Relaxed structures from a DFT study of interstitial H in amorphous In-Ga-Zn oxide (In:Ga:Zn = 2:2:1)

They can include metastable forms and reference structures, such as a clean host or a free molecule. Learned potentials proposed many of the starting structures, and made any amorphous part.

A periodic cell (Ga28HIn28O98Zn14, charge +1), relaxed in r2SCAN:
169
Lattice="12.9176 0 0 0 12.9176 0 0 0 12.9176" pbc="T T T"
O 4.904 0.833 0.137
O 7.588 7.846 0.051
O 0.943 2.726 0.269
O 0.861 11.386 0.306
Ga 8.528 11.548 0.275
Ga 9.127 3.453 0.441
In 1.102 0.52 0.474
Ga 1.372 6.791 0.472
O 3.817 3.795 0.596
In 4.381 5.859 0.71
In 9.087 6.542 0.742
O 1.903 8.521 0.84
In 12.112 4.029 0.946
Ga 11.792 11.089 0.934
O 10.679 2.385 1.049
O 11.94 0.107 1.143
O 9.926 10.713 1.147
O 7.589 12.875 1.128
O 12.56 6.243 1.156
Ga 3.703 9.366 1.34
O 7.663 2.767 1.503
O 10.104 4.812 1.458
O 4.848 7.824 1.532
O 4.682 11.181 1.465
Ga 6.651 8.014 1.649
Zn 4.107 0.231 1.799
O 2.316 5.764 1.859
In 2.368 3.583 2.033
O 2.259 0.762 2.22
O 7.51 6.44 2.279
O 10.161 7.652 2.32
Zn 9.312 9.384 2.396
Zn 1.134 9.275 2.501
O 12.405 10.258 2.502
O 0.352 3.661 2.604
O 7.335 9.43 2.582
In 6.926 4.301 2.73
O 5.04 5.121 2.766
Ga 11.775 6.923 2.772
In 7.497 1.048 2.923
O 2.904 9.845 2.928
In 11.371 1.242 2.97
In 6.071 11.097 3.009
O 5.443 0.401 3.177
O 9.462 0.571 3.383
Zn 10.063 4.509 3.361
O 0.309 7.759 3.689
O 3.202 2.666 3.86
Ga 1.972 1.26 4
O 10.911 2.964 4.024
In 1.74 6.219 3.974
O 9.893 10.393 3.988
O 11.582 5.595 4.083
Zn 8.156 6.81 4.121
O 6.82 2.635 4.216
O 8.364 4.8 4.213
O 3.457 7.317 4.188
Ga 11.793 10.654 4.158
Ga 4.88 6.195 4.263
O 7.483 11.926 4.316
O 0.214 1.735 4.371
Zn 5.028 1.804 4.429
Ga 12.592 3.723 4.438
Ga 9.316 12.107 4.521
O 11.799 12.454 4.543
O 6.293 7.286 4.707
O 5.148 10.54 4.814
In 3.514 9.312 4.852
O 1.35 4.447 4.977
O 9.468 7.351 5.346
O 1.623 9.835 5.527
O 1.914 0.296 5.608
Zn 3.142 3.611 5.706
O 11.732 9.666 5.702
In 8.16 3.417 5.79
O 4.471 5.125 5.763
In 9.512 9.312 5.793
Ga 12.887 0.429 5.851
Zn 10.637 5.852 5.948
In 0.255 8.21 6.052
O 4.41 1.912 6.228
In 6.49 11.346 6.169
O 1.658 6.683 6.276
O 9.481 11.701 6.302
O 11.927 4.151 6.361
Ga 6.221 7.95 6.411
O 9.492 1.996 6.528
O 7.447 9.348 6.631
O 6.88 0.416 6.673
O 4.457 8.485 6.862
O 9.278 4.804 7.02
O 6.526 3.557 7.177
O 11.841 6.915 7.245
Ga 1.373 10.638 7.177
O 0 11.874 7.238
In 3.21 0.539 7.286
O 12.243 1.481 7.267
Ga 10.939 2.874 7.3
In 0.7 4.995 7.304
Ga 5.485 5.064 7.32
O 6.782 6.429 7.357
Zn 11.101 11.132 7.407
Ga 5.96 1.83 7.506
O 2.347 3.638 7.49
In 8.865 0.33 7.673
In 3.145 7.078 7.769
O 2.861 11.435 7.849
O 10.092 9.491 7.85
O 1.083 8.98 7.989
O 5.689 11.039 8.076
Ga 8.281 5.696 8.287
Ga 10.699 7.806 8.371
O 4.751 1.052 8.704
O 4.535 5.791 8.702
In 8.06 9.377 8.744
O 9.011 7.291 8.81
O 7.562 1.484 8.924
In 4.116 10.114 8.907
O 8.097 11.512 8.892
O 10.639 12.463 8.863
O 1.89 1.061 8.96
O 1.648 6.189 8.985
In 12.575 0.351 9.065
Ga 1.947 2.949 9.133
O 10.422 3.054 9.101
O 0.258 3.746 9.186
In 6.273 12.628 9.351
O 7.722 4.66 9.725
In 0.673 7.852 9.733
O 3.729 8.255 9.739
Zn 8.573 2.851 9.852
O 11.594 8.22 9.924
Zn 5.352 6.998 10.097
O 6.562 8.634 10.073
Zn 9.463 11.665 10.224
Ga 11.807 3.262 10.3
O 0.819 11.886 10.257
Ga 2.493 12.736 10.335
O 3.994 11.652 10.45
O 2.726 3.572 10.671
Zn 2.223 5.421 10.762
O 9.091 9.638 10.784
O 12.134 1.492 10.872
O 1.559 9.237 10.971
O 6.659 12.684 11.311
Ga 6.832 4.681 11.385
Ga 10.661 8.899 11.401
O 6.03 2.999 11.531
O 0.647 6.488 11.563
Ga 3.114 8.461 11.566
Ga 7.463 9.047 11.637
Ga 0.605 10.633 11.594
O 5.57 5.95 11.731
O 2.463 0.891 11.819
O 8.919 2.268 11.839
O 11.501 4.242 11.82
In 4.019 2.447 11.946
Zn 11.739 6.152 11.898
O 9.641 12.339 11.943
O 11.804 10.147 12.124
O 3.032 6.679 12.152
O 10.346 7.329 12.213
H 1.254 2.846 12.272
In 5.197 11.568 12.336
In 10.714 1.081 12.354
O 4.174 9.616 12.435
In 6.98 1.412 12.551
O 8.158 4.88 12.646
O 7.088 10.494 12.676

A periodic cell (Ga28HIn28O98Zn14, charge +1), relaxed in HSE06:
169
Lattice="12.9176 0 0 0 12.9176 0 0 0 12.9176" pbc="T T T"
O 4.899 0.835 0.134
O 7.621 7.875 0.07
O 0.922 2.692 0.314
O 0.825 11.4 0.293
Ga 8.543 11.573 0.259
Ga 9.115 3.455 0.432
In 1.104 0.508 0.534
Ga 1.376 6.793 0.475
O 3.784 3.815 0.604
In 4.382 5.865 0.704
In 9.097 6.539 0.732
O 1.915 8.524 0.817
Ga 11.787 11.098 0.937
O 10.66 2.38 1.035
In 12.1 4.006 0.957
O 7.64 0.025 1.076
O 12.568 6.229 1.148
O 11.934 0.117 1.167
O 9.923 10.742 1.155
Ga 3.725 9.357 1.344
O 10.106 4.807 1.447
O 7.655 2.806 1.506
O 4.866 7.817 1.516
O 4.719 11.164 1.475
Ga 6.666 8.005 1.655
Zn 4.132 0.213 1.805
O 2.321 5.789 1.87
In 2.365 3.631 2.057
O 2.274 0.671 2.257
O 7.526 6.431 2.271
O 10.174 7.658 2.291
Zn 9.313 9.39 2.388
Zn 1.136 9.281 2.486
O 12.408 10.272 2.505
O 0.361 3.701 2.602
O 7.326 9.428 2.585
In 6.932 4.314 2.743
O 5.056 5.128 2.759
Ga 11.774 6.912 2.759
In 7.499 1.083 2.873
O 2.918 9.812 2.927
In 11.341 1.206 2.988
In 6.054 11.071 3.056
O 5.487 0.397 3.168
Zn 10.066 4.494 3.35
O 9.422 0.557 3.411
O 0.305 7.752 3.672
O 3.196 2.657 3.837
Ga 1.975 1.247 3.998
O 10.932 2.95 3.993
In 1.727 6.236 3.979
O 9.888 10.391 3.996
O 11.57 5.591 4.073
Zn 8.148 6.797 4.128
O 6.832 2.634 4.211
O 8.372 4.787 4.215
O 3.452 7.296 4.197
Ga 11.781 10.667 4.155
Ga 4.875 6.182 4.265
O 0.227 1.743 4.363
Zn 5.039 1.805 4.413
Ga 12.602 3.718 4.428
O 7.448 11.851 4.376
Ga 9.257 12.081 4.525
O 11.825 12.466 4.527
O 6.291 7.267 4.706
O 5.104 10.542 4.841
In 3.505 9.283 4.857
O 1.358 4.462 4.961
O 9.468 7.37 5.327
O 1.631 9.814 5.537
O 1.915 0.313 5.621
Zn 3.141 3.608 5.697
O 11.735 9.67 5.691
Ga 12.895 0.439 5.847
In 8.155 3.424 5.797
O 4.49 5.1 5.756
In 9.515 9.312 5.798
Zn 10.634 5.864 5.939
In 0.249 8.219 6.071
O 4.404 1.881 6.213
In 6.446 11.297 6.213
O 1.646 6.692 6.293
O 9.507 11.713 6.297
O 11.944 4.148 6.356
Ga 6.22 7.926 6.411
O 9.483 2.011 6.535
O 7.441 9.328 6.644
O 6.864 0.355 6.717
O 4.454 8.434 6.823
O 9.272 4.81 7.009
O 6.514 3.534 7.167
O 11.828 6.928 7.229
Ga 1.373 10.643 7.168
O 0.01 11.883 7.228
In 3.204 0.532 7.297
O 12.238 1.481 7.264
Ga 10.943 2.881 7.291
In 0.711 4.995 7.298
Ga 5.488 5.054 7.321
O 6.789 6.407 7.346
Zn 11.111 11.129 7.393
Ga 5.947 1.808 7.476
O 2.345 3.645 7.485
In 8.876 0.321 7.657
In 3.152 7.081 7.774
O 10.087 9.487 7.843
O 2.868 11.428 7.83
O 1.034 9.008 7.995
O 5.688 10.985 8.137
Ga 8.287 5.696 8.287
Ga 10.7 7.811 8.369
O 4.767 1.018 8.68
O 4.544 5.807 8.691
In 8.057 9.369 8.748
O 9.016 7.289 8.798
O 10.645 12.462 8.845
O 7.595 1.47 8.913
O 8.114 11.497 8.882
O 1.9 1.075 8.97
O 1.651 6.214 8.983
In 4.071 10.168 8.986
In 12.563 0.357 9.054
Ga 1.959 2.963 9.132
O 10.437 3.094 9.088
O 0.275 3.761 9.188
In 6.316 12.628 9.315
O 7.714 4.659 9.717
In 0.679 7.867 9.733
Zn 8.588 2.857 9.831
O 3.722 8.284 9.755
O 11.602 8.207 9.918
Zn 5.345 7.014 10.113
O 6.596 8.616 10.092
Zn 9.492 11.646 10.208
Ga 11.819 3.274 10.29
O 0.794 11.917 10.265
Ga 2.454 12.78 10.379
O 3.92 11.668 10.503
O 2.75 3.58 10.661
O 12.101 1.499 10.845
Zn 2.222 5.429 10.76
O 9.11 9.631 10.779
O 1.548 9.261 10.964
O 6.606 12.692 11.282
Ga 6.835 4.683 11.384
Ga 10.671 8.882 11.395
O 6.011 3.013 11.552
O 0.662 6.513 11.564
Ga 3.083 8.475 11.596
Ga 7.487 9.057 11.644
Ga 0.578 10.648 11.583
O 5.579 5.951 11.743
O 8.907 2.273 11.831
O 11.548 4.234 11.825
O 2.431 0.928 11.859
Zn 11.762 6.143 11.918
O 9.658 12.35 11.922
In 4.006 2.462 11.974
O 11.792 10.142 12.124
O 3.039 6.685 12.155
O 10.358 7.317 12.207
In 10.707 1.095 12.342
H 1.224 2.786 12.318
In 5.196 11.57 12.339
O 4.17 9.626 12.44
In 6.97 1.411 12.502
O 8.181 4.89 12.619
O 7.108 10.525 12.648

A periodic cell (Ga28HIn28O98Zn14, charge -1), relaxed in r2SCAN:
169
Lattice="12.9176 0 0 0 12.9176 0 0 0 12.9176" pbc="T T T"
O 7.611 7.873 0.025
O 4.971 0.785 0.139
Ga 8.563 11.566 0.184
O 0.779 11.348 0.339
Ga 9.167 3.479 0.42
Ga 1.382 6.86 0.388
O 3.879 3.755 0.533
In 4.369 5.84 0.594
In 1.016 0.489 0.693
In 9.118 6.57 0.693
O 1.924 8.584 0.753
Ga 11.778 11.029 0.882
O 7.736 0.034 1.049
O 0.768 2.561 0.96
O 10.669 2.394 1.054
In 12.166 4.021 1.081
O 12.543 6.352 1.085
O 9.911 10.648 1.05
O 11.812 0.034 1.165
Ga 3.733 9.343 1.267
O 10.148 4.848 1.441
O 4.72 11.12 1.418
O 7.689 2.813 1.474
O 4.853 7.792 1.469
O 2.385 5.806 1.64
Ga 6.645 7.996 1.605
Zn 4.089 0.158 1.732
In 2.332 3.621 1.891
O 7.526 6.431 2.224
O 10.143 7.701 2.259
O 2.284 0.327 2.383
Zn 9.261 9.411 2.36
Zn 1.159 9.292 2.453
O 12.378 10.196 2.473
O 7.3 9.399 2.577
In 6.925 4.325 2.687
O 5.035 5.106 2.691
Ga 11.761 6.985 2.731
In 7.485 1.083 2.841
O 0.474 4.385 2.834
In 11.326 1.235 2.924
O 2.95 9.783 2.879
In 6.021 11.059 3.021
O 5.482 0.38 3.098
Zn 10.073 4.611 3.364
O 9.409 0.658 3.473
O 0.337 7.749 3.629
O 3.15 2.669 3.682
In 1.622 6.056 3.837
Ga 1.984 1.223 3.938
O 11.002 3.051 3.87
O 9.888 10.442 3.927
O 11.463 5.771 4.125
Zn 8.11 6.835 4.068
O 3.338 7.195 4.096
Ga 11.788 10.675 4.113
O 0.23 1.786 4.227
Zn 4.959 1.884 4.186
O 6.792 2.651 4.168
O 8.349 4.817 4.187
Ga 4.817 6.159 4.189
O 7.451 11.826 4.323
Ga 12.648 3.704 4.492
Ga 9.251 12.119 4.5
O 11.845 12.482 4.472
O 6.223 7.284 4.61
In 3.495 9.201 4.794
O 5.061 10.555 4.811
O 1.398 4.377 5.167
O 9.34 7.41 5.345
O 1.601 9.82 5.422
O 1.86 0.368 5.598
O 11.717 9.672 5.649
Zn 3.162 3.584 5.681
O 4.514 5.056 5.679
In 9.483 9.369 5.745
Ga 12.87 0.448 5.807
In 8.163 3.449 5.764
Zn 10.59 5.933 5.928
O 4.34 1.877 6.014
In 0.246 8.192 5.958
O 1.644 6.694 6.242
In 6.409 11.333 6.173
O 11.938 4.177 6.333
Ga 6.217 7.926 6.327
O 9.553 11.74 6.257
O 9.536 2.06 6.482
O 6.967 0.407 6.583
O 7.407 9.354 6.572
O 4.445 8.431 6.709
O 9.275 4.84 6.989
O 6.498 3.527 7.12
Ga 1.408 10.632 7.071
O 12.238 1.491 7.218
Ga 5.887 1.796 7.166
O 11.79 6.988 7.18
O 0.039 11.872 7.185
In 3.131 0.58 7.258
Ga 10.968 2.926 7.306
In 0.786 4.963 7.268
Ga 5.459 5.062 7.271
O 6.784 6.402 7.264
Zn 11.147 11.124 7.376
O 2.487 3.636 7.537
In 8.955 0.362 7.621
In 3.101 7.17 7.745
O 2.93 11.426 7.66
O 10.045 9.539 7.794
O 1.151 8.985 7.917
O 5.777 10.969 8.144
Ga 8.274 5.73 8.252
Ga 10.656 7.862 8.311
O 4.849 0.948 8.409
O 4.529 5.856 8.626
In 7.992 9.435 8.694
O 8.975 7.338 8.763
O 8.165 11.548 8.818
O 10.725 12.461 8.82
O 1.87 1.122 8.947
O 7.74 1.457 8.93
O 1.62 6.238 8.947
In 4.067 10.252 8.951
In 12.651 0.366 9.052
O 10.479 3.159 9.098
O 0.283 3.756 9.129
Ga 2.002 3.001 9.171
In 6.379 12.717 9.277
O 3.742 8.323 9.65
O 7.738 4.677 9.678
In 0.651 7.913 9.687
Zn 8.638 2.88 9.835
O 11.584 8.318 9.825
Zn 5.334 7.02 10.054
O 6.572 8.626 10.057
Zn 9.522 11.679 10.158
Ga 11.878 3.299 10.316
O 0.938 12.001 10.28
H 3.94 1.306 10.377
Ga 2.602 0.083 10.502
O 3.951 11.68 10.491
O 2.725 3.688 10.679
Zn 2.174 5.48 10.726
O 9.085 9.664 10.736
O 12.12 1.512 10.828
O 1.571 9.315 10.894
O 6.702 12.69 11.248
Ga 10.665 8.918 11.332
Ga 6.871 4.694 11.355
O 6.082 3.034 11.535
O 0.627 6.591 11.509
Ga 3.118 8.52 11.48
Ga 7.475 9.063 11.603
Ga 0.638 10.723 11.559
O 5.615 5.978 11.68
O 8.97 2.3 11.818
In 3.997 2.399 11.878
O 11.627 4.227 11.882
O 9.696 12.351 11.874
Zn 11.761 6.141 11.976
O 3.057 6.745 12.026
O 11.817 10.162 12.029
O 2.346 0.875 12.131
O 10.338 7.332 12.111
In 10.745 1.103 12.34
In 5.224 11.589 12.285
O 4.237 9.602 12.364
In 7.005 1.43 12.486
O 8.228 4.911 12.59
O 7.107 10.517 12.642

A periodic cell (Ga28HIn28O98Zn14, charge -1), relaxed in HSE06:
169
Lattice="12.9176 0 0 0 12.9176 0 0 0 12.9176" pbc="T T T"
O 7.631 7.898 0.041
O 4.966 0.776 0.133
Ga 8.577 11.589 0.178
O 0.762 11.375 0.322
Ga 9.155 3.482 0.414
Ga 1.382 6.868 0.39
O 3.854 3.763 0.525
In 4.363 5.836 0.592
In 1.022 0.497 0.71
In 9.12 6.568 0.689
O 1.933 8.585 0.76
Ga 11.783 11.045 0.883
O 7.767 0.093 0.997
O 10.657 2.391 1.04
O 0.762 2.558 0.974
In 12.157 4.005 1.076
O 12.552 6.352 1.093
O 9.914 10.685 1.064
O 11.816 0.052 1.17
Ga 3.744 9.328 1.278
O 10.152 4.845 1.425
O 4.744 11.104 1.435
O 7.687 2.857 1.484
O 4.863 7.778 1.461
O 2.381 5.804 1.636
Ga 6.651 7.989 1.609
Zn 4.112 0.138 1.741
In 2.319 3.62 1.882
O 7.535 6.426 2.218
O 10.144 7.706 2.245
O 2.298 0.333 2.386
Zn 9.26 9.418 2.351
Zn 1.161 9.293 2.461
O 12.389 10.224 2.476
O 7.29 9.401 2.572
In 6.926 4.34 2.704
O 5.046 5.11 2.698
Ga 11.751 6.977 2.725
In 7.486 1.126 2.783
O 0.467 4.383 2.817
In 11.297 1.214 2.928
O 2.965 9.751 2.892
O 5.524 0.373 3.094
In 6.004 11.036 3.065
Zn 10.071 4.585 3.344
O 9.37 0.632 3.465
O 0.328 7.738 3.629
O 3.142 2.674 3.667
O 11.015 3.032 3.845
In 1.611 6.064 3.789
Ga 1.983 1.225 3.94
O 9.879 10.442 3.935
O 11.442 5.758 4.106
Zn 8.106 6.825 4.073
O 3.328 7.167 4.115
Ga 11.772 10.695 4.108
O 0.24 1.797 4.242
Zn 4.957 1.89 4.16
O 6.795 2.649 4.163
O 8.356 4.802 4.191
Ga 4.813 6.146 4.204
O 7.427 11.741 4.39
Ga 12.653 3.708 4.479
Ga 9.204 12.102 4.503
O 11.851 12.502 4.455
O 6.224 7.263 4.62
In 3.493 9.169 4.809
O 5.038 10.537 4.841
O 1.395 4.431 5.141
O 9.338 7.43 5.333
O 1.626 9.798 5.455
O 1.861 0.378 5.603
O 11.724 9.676 5.628
Zn 3.146 3.602 5.671
O 4.534 5.041 5.694
Ga 12.869 0.467 5.802
In 8.163 3.445 5.766
In 9.493 9.372 5.752
Zn 10.582 5.943 5.908
O 4.311 1.853 5.986
In 0.251 8.202 5.985
In 6.39 11.287 6.212
O 9.574 11.747 6.249
O 11.958 4.167 6.32
O 1.652 6.721 6.305
Ga 6.23 7.898 6.336
O 9.527 2.066 6.488
O 6.951 0.367 6.637
O 7.407 9.329 6.609
O 4.453 8.373 6.697
O 9.276 4.834 6.975
Ga 5.843 1.772 7.106
O 6.497 3.485 7.109
Ga 1.384 10.645 7.076
O 12.224 1.494 7.221
O 11.786 6.976 7.157
O 0.035 11.9 7.162
In 3.117 0.565 7.269
Ga 10.967 2.937 7.295
In 0.782 4.987 7.258
Ga 5.486 5.037 7.279
O 6.805 6.372 7.259
Zn 11.162 11.116 7.368
O 2.468 3.665 7.522
In 8.976 0.347 7.611
O 2.9 11.426 7.689
In 3.15 7.117 7.76
O 10.068 9.519 7.789
O 0.981 9.055 7.936
O 5.727 10.986 8.163
Ga 8.293 5.717 8.254
Ga 10.683 7.849 8.31
O 4.844 0.951 8.393
O 4.572 5.841 8.639
In 8.029 9.397 8.709
O 9 7.321 8.752
O 8.162 11.502 8.798
O 10.729 12.448 8.809
O 1.863 1.14 8.942
In 12.634 0.377 9.044
O 7.835 1.398 8.982
O 1.639 6.271 8.965
In 4.036 10.292 9.001
O 10.497 3.206 9.084
O 0.295 3.787 9.128
Ga 2.004 3.019 9.158
In 6.41 12.728 9.225
O 7.737 4.67 9.673
In 0.666 7.935 9.69
O 3.744 8.347 9.651
Zn 8.669 2.887 9.828
O 11.589 8.255 9.844
Zn 5.349 7.029 10.078
O 6.611 8.611 10.07
Zn 9.516 11.676 10.142
Ga 11.89 3.317 10.305
O 0.908 12.03 10.282
H 3.936 1.315 10.375
Ga 2.573 0.108 10.517
O 3.875 11.671 10.548
O 2.736 3.697 10.661
Zn 2.175 5.489 10.734
O 9.107 9.653 10.739
O 12.085 1.526 10.803
O 1.573 9.332 10.899
O 6.638 12.686 11.203
Ga 10.68 8.903 11.335
Ga 6.875 4.689 11.356
O 6.073 3.039 11.548
O 0.643 6.61 11.522
Ga 3.114 8.531 11.493
Ga 0.626 10.739 11.549
Ga 7.496 9.077 11.613
O 5.625 5.97 11.697
O 8.959 2.305 11.819
In 3.987 2.403 11.877
O 11.663 4.23 11.88
O 9.7 12.364 11.856
Zn 11.779 6.144 11.988
O 3.07 6.757 12.03
O 11.818 10.158 12.031
O 2.316 0.913 12.133
O 10.351 7.331 12.132
In 10.734 1.115 12.327
In 5.213 11.588 12.287
In 6.995 1.412 12.418
O 4.241 9.603 12.378
O 8.246 4.92 12.567
O 7.125 10.55 12.618

A periodic cell (Ga28HIn28O98Zn14, charge +1), relaxed in r2SCAN:
169
Lattice="12.9176 0 0 0 12.9176 0 0 0 12.9176" pbc="T T T"
O 4.82 0.83 0.029
O 7.642 7.85 0.042
O 1.467 11.452 0.165
Ga 8.463 11.552 0.192
Ga 9.21 3.44 0.427
Ga 1.401 6.805 0.402
O 3.914 3.801 0.58
In 1.122 0.447 0.685
O 0.951 2.521 0.696
In 4.396 5.879 0.666
In 9.145 6.535 0.717
O 1.93 8.546 0.734
In 12.233 3.935 1.008
Ga 11.545 10.998 0.971
O 10.756 2.312 1.063
O 12.576 6.29 1.09
O 9.758 10.603 1.107
O 11.929 12.845 1.088
O 7.592 12.901 1.072
Ga 3.724 9.387 1.271
O 10.188 4.782 1.432
O 4.728 11.16 1.421
O 7.712 2.774 1.469
O 4.861 7.83 1.483
Ga 6.659 7.991 1.614
Zn 4.144 0.185 1.748
O 2.394 5.788 1.718
In 2.372 3.574 1.938
O 7.548 6.432 2.246
O 10.188 7.66 2.275
O 2.343 0.447 2.378
Zn 1.155 9.26 2.418
Zn 9.231 9.319 2.443
O 12.409 10.251 2.442
O 7.287 9.397 2.599
O 0.472 4.195 2.748
In 6.953 4.307 2.694
O 5.076 5.129 2.728
Ga 11.798 6.92 2.734
In 7.522 1.062 2.878
In 11.382 1.201 2.949
O 2.926 9.803 2.876
In 6.047 11.079 3.015
O 5.492 0.409 3.113
O 9.47 0.549 3.36
Zn 10.103 4.544 3.352
O 0.354 7.744 3.619
O 3.215 2.674 3.774
In 1.682 6.09 3.841
O 10.986 2.982 3.941
O 9.92 10.401 3.946
Ga 2.036 1.236 3.995
O 11.538 5.678 4.119
Zn 8.13 6.805 4.108
O 3.392 7.237 4.132
Ga 11.827 10.648 4.124
O 0.264 1.759 4.245
O 6.845 2.639 4.182
O 8.389 4.802 4.186
Ga 4.861 6.182 4.226
Zn 5.04 1.829 4.337
O 7.474 11.891 4.314
Ga 12.634 3.723 4.47
Ga 9.294 12.088 4.494
O 11.861 12.458 4.484
O 6.266 7.293 4.672
In 3.51 9.242 4.794
O 5.095 10.561 4.807
O 1.387 4.42 5.103
O 9.407 7.377 5.348
O 1.644 9.863 5.489
O 1.908 0.349 5.635
Zn 3.188 3.607 5.668
O 4.524 5.092 5.72
O 11.752 9.647 5.652
Ga 12.902 0.442 5.811
In 8.172 3.444 5.772
In 9.524 9.332 5.771
Zn 10.64 5.908 5.944
In 0.294 8.202 5.995
O 4.435 1.885 6.151
O 1.681 6.695 6.247
In 6.457 11.342 6.159
O 9.522 11.72 6.269
O 11.946 4.166 6.35
Ga 6.233 7.953 6.379
O 9.509 2.027 6.505
O 7.438 9.371 6.618
O 6.9 0.41 6.666
O 4.467 8.491 6.801
O 9.309 4.817 7.006
Ga 1.386 10.642 7.147
O 12.244 1.493 7.211
O 6.543 3.567 7.159
O 11.845 6.966 7.229
O 0.002 11.876 7.201
In 3.227 0.567 7.274
Ga 10.949 2.91 7.291
In 0.772 4.985 7.255
Ga 5.5 5.082 7.295
O 6.814 6.437 7.326
Ga 5.961 1.844 7.432
Zn 11.117 11.145 7.393
O 2.441 3.627 7.475
In 8.888 0.345 7.637
In 3.138 7.129 7.746
O 10.095 9.524 7.818
O 1.16 8.97 7.947
O 2.814 11.487 7.91
O 5.651 11.101 8.069
Ga 8.317 5.723 8.266
Ga 10.73 7.859 8.369
O 4.775 1.1 8.67
O 4.547 5.829 8.659
In 8.082 9.379 8.724
O 9.048 7.316 8.799
O 10.635 12.489 8.839
O 1.886 1.075 8.935
O 7.621 1.493 8.914
In 4.103 10.146 8.903
O 8.101 11.511 8.868
In 12.568 0.371 9.018
O 1.657 6.198 8.951
Ga 2.009 2.967 9.094
O 10.489 3.069 9.107
O 0.318 3.747 9.165
In 6.312 12.678 9.32
O 7.786 4.673 9.702
In 0.683 7.866 9.703
O 3.756 8.279 9.697
Zn 8.633 2.861 9.836
O 11.636 8.381 9.886
O 6.604 8.621 10.047
Zn 5.359 7.005 10.072
Zn 9.466 11.675 10.198
O 0.76 11.893 10.245
Ga 2.438 12.681 10.24
Ga 11.885 3.282 10.309
O 3.964 11.703 10.452
O 2.825 3.6 10.602
Zn 2.235 5.429 10.712
O 9.14 9.656 10.794
O 12.212 1.499 10.851
O 1.582 9.276 10.904
O 6.684 12.691 11.29
H 1.633 1.686 11.448
Ga 6.913 4.718 11.363
Ga 10.725 8.935 11.415
O 6.119 3.022 11.497
O 0.66 6.508 11.509
Ga 3.112 8.478 11.528
Ga 7.501 9.026 11.61
O 2.336 1.052 11.679
O 5.629 5.961 11.702
Ga 0.71 10.671 11.665
O 8.996 2.251 11.834
In 4.103 2.547 11.891
O 11.606 4.198 11.873
O 9.7 12.296 11.94
Zn 11.782 6.119 11.992
O 3.071 6.686 12.061
O 10.386 7.336 12.161
O 11.911 10.15 12.238
In 10.786 1.051 12.321
In 5.188 11.561 12.284
O 4.232 9.599 12.367
In 7.009 1.428 12.517
O 8.247 4.874 12.617
O 7.054 10.477 12.613
